Relaxed crystal structures

K2TeCl2F4 (I4/mmm), relaxed in r2SCAN+rVV10:
{"group": "I4/mmm", "cell": {"a": 6.925, "c": 8.844}, "sites": [["K", "4d", 0, 0.5, 0.25], ["Te", "2a", 0, 0, 0], ["Cl", "4e", 0, 0, 0.2934], ["F", "8i", 0.297, 0, 0]]}

KMo3Te3F (P63/m), relaxed in r2SCAN+rVV10:
{"group": "P6_3/m", "cell": {"a": 9.951, "c": 4.617}, "sites": [["K", "2c", "1/3", "2/3", 0.25], ["F", "2d", "2/3", "1/3", 0.25], ["Mo", "6h", 0.0194, 0.162, 0.25], ["Te", "6h", 0.344, 0.3009, 0.25]]}

KMo2AsTe (P-6m2), relaxed in r2SCAN+rVV10:
{"group": "P-6m2", "cell": {"a": 10.576, "c": 4.484}, "sites": [["K", "3j", 0.1564, 0.8436, 0], ["Mo", "3j", 0.7498, 0.2502, 0], ["Mo", "3k", 0.5785, 0.4215, 0.5], ["As", "3j", 0.5022, 0.4978, 0], ["Te", "3k", 0.8475, 0.1525, 0.5]]}

K3Mo6Te6F (P-6m2), relaxed in r2SCAN+rVV10:
{"group": "P-6m2", "cell": {"a": 10.921, "c": 4.583}, "sites": [["K", "3j", 0.1271, 0.8729, 0], ["F", "1a", 0, 0, 0], ["Mo", "3j", 0.747, 0.253, 0], ["Mo", "3k", 0.5861, 0.4139, 0.5], ["Te", "3j", 0.4941, 0.5059, 0], ["Te", "3k", 0.8394, 0.1606, 0.5]]}

K2W3Mo3Te6 (P21/m), relaxed in r2SCAN+rVV10:
{"group": "P2_1/m", "cell": {"a": 15.559, "b": 4.57, "c": 16.852, "beta": 118.13}, "sites": [["K", "2e", 0.3324, 0.25, -0.0041], ["K", "2e", 0.0194, 0.25, 0.3549], ["Mo", "2e", 0.4251, 0.25, 0.6439], ["Mo", "2e", 0.2389, 0.25, 0.6086], ["Mo", "2e", 0.3801, 0.25, 0.7788], ["Te", "2e", 0.581, 0.25, 0.8219], ["Te", "2e", 0.2802, 0.25, 0.462], ["Te", "2e", 0.1826, 0.25, 0.7499], ["W", "2e", 0.2722, 0.75, 0.7097], ["W", "2e", 0.4552, 0.75, 0.7441], ["W", "2e", 0.3165, 0.75, 0.5769], ["Te", "2e", 0.115, 0.75, 0.5304], ["Te", "2e", 0.4152, 0.75, 0.8939], ["Te", "2e", 0.5103, 0.75, 0.6069]]}

K2W3Mo3Te6 (P-6), no spin, relaxed in r2SCAN+rVV10:
{"group": "P-6", "cell": {"a": 19.171, "c": 4.571}, "sites": [["K", "3j", 0.1766, 0.3514, 0], ["K", "3k", 0.3517, 0.175, 0.5], ["Mo", "3j", 0.5145, 0.0868, 0], ["Mo", "3j", 0.4134, 0.9286, 0], ["Mo", "3j", 0.5718, 0.985, 0], ["Te", "3j", 0.6819, 0.1539, 0], ["Te", "3j", 0.3436, 0.03, 0], ["Te", "3j", 0.4643, 0.815, 0], ["W", "3k", 0.4856, 0.9143, 0.5], ["W", "3k", 0.5854, 0.0707, 0.5], ["W", "3k", 0.4297, 0.0149, 0.5], ["Te", "3k", 0.3172, 0.8454, 0.5], ["Te", "3k", 0.6574, 0.9702, 0.5], ["Te", "3k", 0.5361, 0.1861, 0.5]]}

K2W3Mo3Te6 (Pm), no spin, relaxed in r2SCAN+rVV10:
{"group": "Pm", "cell": {"a": 16.625, "b": 4.571, "c": 16.703, "beta": 119.75}, "sites": [["K", "1a", 0.34, 0, 0], ["K", "1b", 0.6512, 0.5, -0.0015], ["K", "1b", 0.3592, 0.5, 0.3589], ["K", "1b", -0.0031, 0.5, 0.6366], ["Mo", "1a", 0.4066, 0, 0.6324], ["Mo", "1a", 0.2309, 0, 0.5965], ["Mo", "1a", 0.3691, 0, 0.7708], ["Te", "1a", 0.5582, 0, 0.8144], ["Te", "1a", 0.2614, 0, 0.445], ["Te", "1a", 0.185, 0, 0.7428], ["W", "1b", 0.2653, 0.5, 0.6994], ["W", "1b", 0.4383, 0.5, 0.7356], ["W", "1b", 0.3033, 0.5, 0.5646], ["Te", "1b", 0.1145, 0.5, 0.5147], ["Te", "1b", 0.4068, 0.5, 0.8888], ["Te", "1b", 0.4895, 0.5, 0.5985], ["Mo", "1a", 0.7298, 0, 0.2854], ["Mo", "1a", 0.5606, 0, 0.2667], ["Mo", "1a", 0.7108, 0, 0.4345], ["Te", "1a", 0.892, 0, 0.4577], ["Te", "1a", 0.5765, 0, 0.1046], ["Te", "1a", 0.5364, 0, 0.4235], ["W", "1b", 0.605, 0.5, 0.3715], ["W", "1b", 0.7714, 0.5, 0.3905], ["W", "1b", 0.625, 0.5, 0.2251], ["Te", "1b", 0.4366, 0.5, 0.1934], ["Te", "1b", 0.7566, 0.5, 0.5538], ["Te", "1b", 0.803, 0.5, 0.2385]]}

K2W3Mo3Te6 (Pm), relaxed in r2SCAN+rVV10:
{"group": "Pm", "cell": {"a": 9.665, "b": 4.573, "c": 9.674, "beta": 119.91}, "sites": [["K", "1a", 0.6667, 0, 0.3333], ["K", "1b", 0.3333, 0.5, 0.6646], ["W", "1a", 0.1689, 0, 0.03], ["Mo", "1a", 0.8585, 0, 0.8269], ["Mo", "1a", 0.97, 0, 0.1412], ["W", "1b", 0.8306, 0.5, 0.9688], ["Mo", "1b", 0.1405, 0.5, 0.1714], ["W", "1b", 0.0292, 0.5, 0.8595], ["Te", "1a", 0.3027, 0, 0.3661], ["Te", "1a", 0.0653, 0, 0.6974], ["Te", "1a", 0.6343, 0, 0.9359], ["Te", "1b", 0.696, 0.5, 0.6314], ["Te", "1b", 0.9345, 0.5, 0.3016], ["Te", "1b", 0.3661, 0.5, 0.0628]]}

K2W3Mo3Te6 (P21/m), relaxed in r2SCAN+rVV10:
{"group": "P2_1/m", "cell": {"a": 9.674, "b": 4.574, "c": 19.349, "beta": 120}, "sites": [["K", "2e", 0.6672, 0.25, 0.4168], ["K", "2e", 0.6662, 0.25, 0.9165], ["Mo", "2e", 0.1725, 0.25, 0.2652], ["Mo", "2e", 0.859, 0.25, 0.1639], ["Mo", "2e", 0.9699, 0.25, 0.3207], ["Te", "2e", 0.3023, 0.25, 0.4328], ["Te", "2e", 0.0642, 0.25, 0.099], ["Te", "2e", 0.6349, 0.25, 0.218], ["W", "2e", 0.8311, 0.75, 0.2349], ["W", "2e", 0.1398, 0.75, 0.3346], ["W", "2e", 0.0305, 0.75, 0.1803], ["Te", "2e", 0.6967, 0.75, 0.0661], ["Te", "2e", 0.9365, 0.75, 0.4018], ["Te", "2e", 0.3682, 0.75, 0.2819]]}
